Relaxed structures: C2/m Nb2Se(001) on P63/mmc Mg(0001)

5 cells of Nb2Se(001) on 14 of Mg(0001), with [150] along [01-10]; the film is strained by +2.9% and −3.0% in the plane and +0.3% along its normal. The learned potential PET-MAD placed the film on the substrate, for up to three pairs of terminations. DFT then relaxed up to 6 Å on each side of the interface, with the rest of the substrate held and the rest of the film rigid, and the same atoms of each slab alone.

The interface (70 Mg, 80 Nb and 40 Se atoms), relaxed in r2SCAN+rVV10:
190
Lattice="-9.4253 -5.4417 0 3.1418 -10.8834 0 0 0 43.2" pbc="T T F"
Mg -6.283 -12.697 7.125
Mg -3.142 -12.697 7.125
Mg -7.854 -9.976 7.125
Mg -4.713 -9.976 7.125
Mg -1.571 -9.976 7.125
Mg 1.571 -9.976 7.125
Mg -6.283 -7.255 7.125
Mg -3.142 -7.255 7.125
Mg 0 -7.255 7.125
Mg -7.854 -4.534 7.125
Mg -4.713 -4.534 7.125
Mg -1.571 -4.534 7.125
Mg -3.142 -1.814 7.125
Mg 0 -1.814 7.125
Mg -6.282 -14.512 9.741
Mg -4.711 -11.791 9.741
Mg -1.57 -11.791 9.741
Mg -6.282 -9.071 9.741
Mg -3.141 -9.07 9.741
Mg 0.001 -9.07 9.741
Mg -7.853 -6.35 9.741
Mg -4.711 -6.35 9.741
Mg -1.57 -6.35 9.741
Mg 1.572 -6.35 9.741
Mg -6.282 -3.629 9.741
Mg -3.141 -3.629 9.741
Mg 0.001 -3.629 9.741
Mg -1.57 -0.908 9.741
Mg -6.284 -12.697 12.338
Mg -3.142 -12.697 12.338
Mg -7.854 -9.976 12.338
Mg -4.713 -9.976 12.338
Mg -1.571 -9.976 12.338
Mg 1.571 -9.976 12.338
Mg -6.283 -7.256 12.338
Mg -3.142 -7.256 12.338
Mg 0 -7.256 12.338
Mg -7.854 -4.535 12.338
Mg -4.713 -4.535 12.338
Mg -1.571 -4.535 12.338
Mg -3.142 -1.814 12.338
Mg 0 -1.814 12.338
Mg -4.729 -11.786 14.948
Mg -1.58 -11.782 14.909
Mg -6.26 -9.075 14.901
Mg -3.16 -9.057 14.917
Mg 0.008 -9.074 14.896
Mg -7.853 -6.379 14.886
Mg 1.593 -6.375 14.882
Mg -1.584 -6.345 14.877
Mg -6.293 -3.642 14.908
Mg -0.005 -3.645 14.86
Mg -6.285 -14.524 14.956
Mg 1.555 -11.791 14.97
Mg -4.713 -6.328 14.952
Mg -3.17 -3.6 14.973
Mg -7.793 -9.97 17.374
Mg 0.045 -7.134 17.417
Mg -3.15 -12.73 17.468
Mg -1.54 -9.872 17.451
Mg -6.248 -7.312 17.48
Mg -7.89 -4.68 17.51
Mg -1.579 -4.548 17.49
Mg -0.031 -1.927 17.5
Mg -6.197 -12.77 17.642
Mg -0.057 -12.627 17.619
Mg 1.584 -9.961 17.577
Mg -3.083 -7.249 17.571
Mg -4.751 -4.535 17.595
Mg -4.609 -10.025 17.666
Se -6.732 -9.257 19.926
Se 1.428 -7.108 19.942
Nb -3.506 -14.482 19.98
Nb -2.264 -11.264 19.971
Se 0.195 -10.389 19.976
Nb -1.024 -8.03 19.992
Nb -7.899 -6.846 19.991
Se -5.447 -5.999 19.976
Nb 0.244 -4.716 19.983
Se -4.187 -2.761 20.005
Se -5.953 -15.375 20.358
Se -4.715 -12.129 20.355
Se -3.464 -8.889 20.358
Se -2.182 -5.621 20.352
Se -0.91 -2.326 20.354
Nb 0.158 -12.259 22.038
Nb -6.782 -11.174 22.015
Nb 1.398 -8.993 22.025
Nb -5.517 -7.919 22.023
Nb -4.244 -4.65 22.039
Nb -2.64 -12.977 22.213
Nb -1.393 -9.726 22.214
Nb -8.298 -8.628 22.21
Nb -0.137 -6.46 22.213
Nb -7.036 -5.352 22.214
Nb -5.314 -13.733 22.371
Nb -4.069 -10.486 22.376
Nb -2.805 -7.223 22.369
Nb -1.531 -3.948 22.358
Nb -0.271 -0.671 22.363
Nb 0.685 -10.604 24.33
Nb -6.232 -9.514 24.329
Nb 1.938 -7.337 24.33
Nb -4.973 -6.251 24.329
Nb -3.713 -2.987 24.329
Nb -1.962 -11.39 24.488
Nb -0.705 -8.125 24.488
Nb -7.617 -7.036 24.488
Nb 0.552 -4.86 24.488
Nb -6.36 -3.771 24.488
Nb -6.009 -15.338 24.698
Nb -4.753 -12.073 24.698
Nb -3.496 -8.808 24.698
Nb -2.239 -5.543 24.698
Nb -0.983 -2.278 24.698
Se 0.089 -12.219 26.307
Se -6.823 -11.131 26.307
Se 1.346 -8.954 26.307
Se -5.566 -7.866 26.307
Se -4.309 -4.601 26.307
Se -4.773 -14.012 26.698
Se -3.516 -10.747 26.698
Se -2.259 -7.482 26.698
Se -1.003 -4.217 26.698
Se 0.254 -0.952 26.698
Nb -2.331 -13.114 26.863
Nb -1.075 -9.849 26.863
Nb -7.987 -8.761 26.863
Nb 0.182 -6.584 26.863
Nb -6.73 -5.495 26.863
Nb -3.931 -14.325 29.162
Nb -2.674 -11.06 29.162
Nb -1.418 -7.795 29.162
Nb -8.33 -6.707 29.162
Nb -0.161 -4.53 29.162
Se -1.49 -13.429 29.329
Se -0.234 -10.164 29.329
Se -7.145 -9.075 29.329
Se 1.023 -6.899 29.329
Se -5.889 -5.81 29.329
Se -6.353 -15.222 29.724
Se -5.096 -11.957 29.724
Se -3.839 -8.692 29.724
Se -2.583 -5.427 29.724
Se -1.326 -2.162 29.724
Nb -0.259 -12.099 31.333
Nb -7.171 -11.01 31.333
Nb 0.997 -8.834 31.333
Nb -5.915 -7.745 31.333
Nb -4.658 -4.48 31.333
Nb -3.047 -12.779 31.54
Nb -1.79 -9.514 31.54
Nb -0.533 -6.248 31.54
Nb -7.445 -5.16 31.54
Nb 0.723 -2.983 31.54
Nb -5.7 -13.56 31.705
Nb -4.444 -10.295 31.705
Nb -3.187 -7.03 31.705
Nb -1.93 -3.765 31.705
Nb -0.673 -0.5 31.705
Nb 0.346 -10.442 33.658
Nb -6.566 -9.354 33.658
Nb 1.603 -7.177 33.658
Nb -5.309 -6.089 33.658
Nb -4.052 -2.824 33.658
Nb -3.619 -14.459 33.837
Nb -2.363 -11.194 33.837
Nb -1.106 -7.929 33.837
Nb -8.018 -6.841 33.837
Nb 0.151 -4.664 33.837
Nb -6.427 -15.166 34.049
Nb -5.17 -11.901 34.049
Nb -3.913 -8.636 34.049
Nb -2.657 -5.371 34.049
Nb -1.4 -2.106 34.049
Se -0.274 -12.052 35.696
Se -7.186 -10.963 35.696
Se 0.983 -8.787 35.696
Se -5.929 -7.699 35.696
Se -4.672 -4.434 35.696
Nb -2.721 -12.938 35.882
Nb -1.464 -9.673 35.882
Nb -8.376 -8.585 35.882
Nb -0.208 -6.408 35.882
Nb -7.12 -5.32 35.882
Se -5.159 -13.837 36.109
Se -3.903 -10.572 36.109
Se -2.646 -7.307 36.109
Se -1.389 -4.042 36.109
Se -0.133 -0.777 36.109

The strained slab of C2/m Nb2Se(001) alone (80 Nb and 40 Se atoms), relaxed in r2SCAN+rVV10:
120
Lattice="-9.4253 -5.4417 0 3.1418 -10.8834 0 0 0 30.24" pbc="T T F"
Se 0.172 -10.347 7.02
Se -6.739 -9.259 7.02
Se 1.43 -7.082 7.02
Se -5.483 -5.993 7.02
Se -4.225 -2.729 7.02
Nb -3.498 -14.517 7.254
Nb -2.242 -11.255 7.254
Nb -0.985 -7.988 7.254
Nb -7.897 -6.901 7.254
Nb 0.272 -4.724 7.254
Se -5.959 -15.394 7.428
Se -4.703 -12.129 7.429
Se -3.445 -8.864 7.428
Se -2.189 -5.599 7.429
Se -0.932 -2.334 7.428
Nb 0.193 -12.291 9.101
Nb -6.719 -11.203 9.101
Nb 1.45 -9.027 9.101
Nb -5.462 -7.938 9.101
Nb -4.205 -4.673 9.101
Nb -2.626 -12.989 9.306
Nb -1.37 -9.724 9.305
Nb -8.281 -8.636 9.306
Nb -0.113 -6.459 9.306
Nb -7.025 -5.371 9.306
Nb -5.302 -13.741 9.457
Nb -4.045 -10.475 9.457
Nb -2.789 -7.211 9.457
Nb -1.532 -3.945 9.457
Nb -0.275 -0.68 9.457
Nb 0.692 -10.604 11.423
Nb -6.22 -9.516 11.423
Nb 1.949 -7.339 11.423
Nb -4.963 -6.251 11.423
Nb -3.706 -2.986 11.423
Nb -1.954 -11.393 11.591
Nb -0.698 -8.128 11.591
Nb -7.609 -7.04 11.591
Nb 0.559 -4.863 11.591
Nb -6.353 -3.775 11.591
Nb -6.002 -15.341 11.8
Nb -4.745 -12.076 11.8
Nb -3.489 -8.811 11.8
Nb -2.232 -5.546 11.8
Nb -0.975 -2.281 11.8
Se 0.096 -12.222 13.41
Se -6.816 -11.134 13.41
Se 1.353 -8.957 13.41
Se -5.559 -7.869 13.41
Se -4.302 -4.604 13.41
Se -4.766 -14.016 13.801
Se -3.509 -10.751 13.801
Se -2.252 -7.486 13.801
Se -0.995 -4.221 13.801
Se 0.261 -0.956 13.801
Nb -2.324 -13.117 13.966
Nb -1.067 -9.852 13.966
Nb -7.979 -8.764 13.966
Nb 0.189 -6.587 13.966
Nb -6.723 -5.499 13.966
Nb -3.924 -14.328 16.264
Nb -2.667 -11.063 16.264
Nb -1.41 -7.798 16.264
Nb -8.322 -6.71 16.264
Nb -0.154 -4.533 16.264
Se -1.483 -13.432 16.431
Se -0.226 -10.167 16.431
Se -7.138 -9.079 16.431
Se 1.03 -6.902 16.431
Se -5.882 -5.814 16.431
Se -6.346 -15.225 16.826
Se -5.089 -11.96 16.826
Se -3.832 -8.695 16.826
Se -2.575 -5.43 16.826
Se -1.319 -2.165 16.826
Nb -0.252 -12.102 18.436
Nb -7.164 -11.014 18.436
Nb 1.004 -8.837 18.436
Nb -5.907 -7.748 18.436
Nb -4.651 -4.483 18.436
Nb -3.04 -12.782 18.642
Nb -1.783 -9.517 18.642
Nb -0.526 -6.252 18.642
Nb -7.438 -5.163 18.642
Nb 0.731 -2.987 18.642
Nb -5.693 -13.563 18.807
Nb -4.436 -10.298 18.807
Nb -3.18 -7.033 18.807
Nb -1.923 -3.768 18.807
Nb -0.666 -0.503 18.807
Nb 0.354 -10.445 20.761
Nb -6.558 -9.357 20.761
Nb 1.61 -7.18 20.761
Nb -5.302 -6.092 20.761
Nb -4.045 -2.827 20.761
Nb -3.612 -14.462 20.94
Nb -2.356 -11.197 20.94
Nb -1.099 -7.932 20.94
Nb -8.011 -6.844 20.94
Nb 0.158 -4.667 20.94
Nb -6.42 -15.169 21.151
Nb -5.163 -11.904 21.151
Nb -3.906 -8.639 21.151
Nb -2.649 -5.374 21.151
Nb -1.393 -2.109 21.151
Se -0.266 -12.055 22.798
Se -7.178 -10.967 22.798
Se 0.99 -8.79 22.798
Se -5.922 -7.702 22.798
Se -4.665 -4.437 22.798
Nb -2.714 -12.941 22.984
Nb -1.457 -9.676 22.984
Nb -8.369 -8.588 22.984
Nb -0.2 -6.411 22.984
Nb -7.112 -5.323 22.984
Se -5.152 -13.84 23.212
Se -3.896 -10.575 23.212
Se -2.639 -7.31 23.212
Se -1.382 -4.045 23.212
Se -0.125 -0.78 23.212
